Relaxed point defects in BiAsI3Y (P3)

Each is one defect in a periodic cell, named by the atoms that it adds and removes. Nearby atoms may have rearranged, and its site needn't be the most stable one. Unless it was free, the lattice is the bulk crystal's, which may come from another functional.

One interstitial H atom (As12Bi12HI36Y12, charge +1), loosely relaxed in r2SCAN+rVV10:
73
Lattice="11.585 6.6886 0 0 13.3772 0 0 0 19.1759" pbc="T T T"
As 9.681 12.359 0.07
As 1.985 5.509 0.808
As 0.001 8.943 0.837
As 5.857 12.225 0.837
As 7.623 15.588 0.792
As 3.837 2.288 0.895
As 5.794 5.67 0.949
As 3.782 8.915 0.882
As 11.494 8.91 0.853
As 1.968 12.358 0.94
As 9.727 18.809 0.936
As 7.738 8.973 0.964
H 9.668 12.388 1.603
I 8.837 6.722 4.347
I 5.26 9.093 4.34
I 9.108 11.026 4.328
I 9.121 15.777 4.336
I 1.398 2.388 4.356
I 5.228 4.301 4.367
I 1.13 6.724 4.35
I 1.368 10.998 4.363
I 4.972 13.405 4.361
Y 3.867 2.235 6.123
Y 0.022 4.481 6.069
Y 7.731 4.474 6.072
Y 0.001 8.93 6.109
Y 7.73 8.945 6.088
Y 3.866 11.158 6.08
I 2.512 4.376 7.816
I 6.569 6.706 7.794
I 2.53 9.032 7.807
I 10.249 9.058 7.793
I 6.374 11.06 7.808
I 2.696 13.37 7.818
I 10.418 13.376 7.803
I 6.398 15.734 7.814
I 10.23 17.75 7.808
I 1.349 2.145 11.226
I 9.05 6.784 11.231
I 1.187 11.122 11.234
I 9.072 15.506 11.246
I 5.033 4.465 11.252
I 1.333 6.775 11.268
I 5.197 8.835 11.26
I 8.898 11.148 11.254
I 5.184 13.471 11.254
Y 3.849 2.238 12.94
Y 3.864 6.695 12.934
Y 7.721 8.914 12.938
Y 0.008 13.37 12.879
Y 7.707 13.381 12.914
Y 11.581 15.607 12.948
I 2.771 4.476 14.723
I 6.329 6.871 14.736
I 2.47 8.737 14.735
I 10.24 8.752 14.658
I 6.639 11.159 14.721
I 2.458 13.544 14.7
I 10.159 13.562 14.737
I 6.346 15.46 14.699
I 10.494 17.862 14.694
Bi 7.436 13.516 18.212
Bi 0.339 6.854 18.283
Bi 9.578 9.81 18.318
Bi 1.874 3.263 18.422
Bi 3.915 6.714 18.43
Bi 9.607 16.669 18.414
Bi 5.708 3.49 18.475
Bi 5.772 9.955 18.489
Bi 1.929 10.169 18.485
Bi 3.886 13.425 18.498
Bi 11.576 20.013 18.485
Bi 7.81 6.687 18.601

One interstitial H atom (As12Bi12HI36Y12, charge -1), loosely relaxed in r2SCAN+rVV10:
73
Lattice="11.585 6.6886 0 0 13.3772 0 0 0 19.1759" pbc="T T T"
As 3.856 2.254 0.836
As 1.965 5.502 0.793
As 0.015 8.948 0.806
As 3.763 8.906 0.8
As 11.503 8.891 0.785
As 7.74 8.971 0.85
As 5.832 12.193 0.802
As 1.96 12.361 0.785
As 9.711 12.356 0.815
As 7.648 15.573 0.806
As 9.71 18.875 0.822
As 5.819 5.715 0.887
I 1.387 2.383 4.346
I 1.106 6.71 4.341
I 5.255 9.061 4.343
I 1.372 10.974 4.33
I 9.091 10.984 4.347
I 4.968 13.396 4.341
I 5.227 4.29 4.359
I 8.824 6.698 4.354
I 9.112 15.755 4.351
Y 3.854 2.224 6.102
Y 0.003 4.466 6.062
Y 0.003 8.923 6.094
Y 7.724 8.922 6.099
Y 3.864 11.147 6.053
Y 7.722 17.829 6.074
I 2.508 4.369 7.793
I 6.572 6.675 7.804
I 2.525 9.038 7.799
I 10.243 9.057 7.808
I 6.356 11.046 7.795
I 2.693 13.357 7.79
I 10.435 13.373 7.803
I 6.378 15.7 7.81
I 10.236 17.752 7.787
I 1.536 2.143 11.224
I 5.113 4.533 11.16
I 1.353 6.798 11.23
I 9.13 6.891 11.207
I 5.24 8.785 11.198
I 1.136 11.148 11.194
I 8.817 11.316 11.223
I 9.101 15.616 11.172
I 4.863 12.868 11.385
H 6.232 15.231 12.321
Y 7.427 13.646 12.823
Y 4.252 15.476 12.837
Y 0.094 0.086 12.873
Y 3.897 6.661 12.904
Y 7.765 9.04 12.895
Y 11.556 15.619 12.925
I 2.933 4.378 14.611
I 10.277 8.843 14.626
I 10.051 13.634 14.615
I 6.393 6.912 14.653
I 2.478 8.718 14.68
I 6.707 11.172 14.716
I 2.455 13.596 14.712
I 10.518 17.919 14.653
I 6.189 15.143 15.187
Bi 1.891 3.272 18.395
Bi 0.077 6.716 18.396
Bi 3.867 6.677 18.395
Bi 11.56 6.674 18.36
Bi 5.751 9.957 18.416
Bi 1.9 10.124 18.389
Bi 9.62 10.124 18.41
Bi 3.943 13.41 18.406
Bi 7.732 13.351 18.382
Bi 9.604 16.657 18.407
Bi 5.758 3.485 18.481
Bi 7.795 6.721 18.469
